Crystal record: LaFe12 (I4/mmm)

The starting structure is a guess, made by putting other elements into another crystal's structure, and relaxing or resizing it with learned potentials.

How was it computed?
We optimised the atoms and lattice with plane-wave r2SCAN in our DFT code, keeping the symmetry. We then ran the hybrid HSE06 (our DFT code) on the result. For comparison we relaxed it with PBEsol (our DFT code).

Computing times, on virtual CPUs of a shared Intel Xeon server
Method | k-points | One run
r2SCAN (our DFT code) | 7×7×7 | 2.9 min on 4 CPUs
r2SCAN (GPAW) | 7×7×7 | not given
PBEsol (our DFT code) | 7×7×7 | 1.9 min on 4 CPUs
r2SCAN (our DFT code, second run) | 7×7×7 | 93 s on 6 CPUs
HSE06 (our DFT code) | 7×7×7 | 5.5 min on 16 CPUs
PBEsol+DMFT (w2dynamics) | 8×8×8 | not given
One run is the wall time to compute the 13-atom cell from scratch, at fixed geometry with those k-points, plus any analysis of its bands, orbitals and charges, which differs between methods. DMFT's k-points and times are for primitive cells, which can have fewer atoms, and one run covers its bands and all the iterations of its loop.

r2SCAN tends to overstate a metal's moments. HSE06 tends to make a metal's bands too wide and its moments too large, so a GGA is often nearer to measurement. The density of states is a broadened average over interpolated bands, and can be 20% or more from the value at the Fermi level itself. The spins were started parallel, and another order may lie lower.

What does the calculation predict?
Property | Method and value
Formation energy (eV/atom) | r2SCAN gives 0.083, PBEsol gives 0.073
Spin moment per atom (μB) | r2SCAN gives 2.35, HSE06 gives 2.51, PBEsol gives 1.82
Volume per atom (Å³) | r2SCAN gives 13.69, PBEsol gives 12.44
Density of states within 0.4 eV of E_F (states/eV per atom) | r2SCAN gives 0.74, HSE06 gives 0.51, PBEsol gives 1.29

It has no band gap in r2SCAN, and the states at the Fermi level are mainly Fe d. It has none in HSE06 either. Dynamical mean-field theory (PBEsol+DMFT in w2dynamics; U = 6.6 eV and J = 0.82 eV on Fe d; no 4f states) describes the paramagnet at 600 K. Such results depend on U and J. The paramagnet is a metal whose quasiparticles are damped, so its mass enhancement is rough. It has a mass enhancement of 4.1 and unscreened d moments of up to 1.9 μB.

What is known of its stability?
At 0 K, the machine-learned potential PET-OMat-S finds no imaginary vibration at the zone centre. In r2SCAN it is unstable against its elements.

Where are the atoms?
The crystal is tetragonal (I4/mmm). Its primitive cell in extended XYZ format, in Å:
13
Lattice="-4.3257 4.3257 2.3773 4.3257 -4.3257 2.3773 4.3257 4.3257 -2.3773" pbc="T T T"
Fe 2.163 2.163 1.189
Fe -2.163 2.163 1.189
Fe 2.163 2.163 -1.189
Fe 2.163 -2.163 1.189
Fe 3.113 0 0
Fe 5.539 0 0
Fe 0 3.113 0
Fe 0 5.539 0
Fe 2.266 4.326 0
Fe 2.059 0 2.377
Fe 4.326 2.266 0
Fe 0 2.059 2.377
La 0 0 0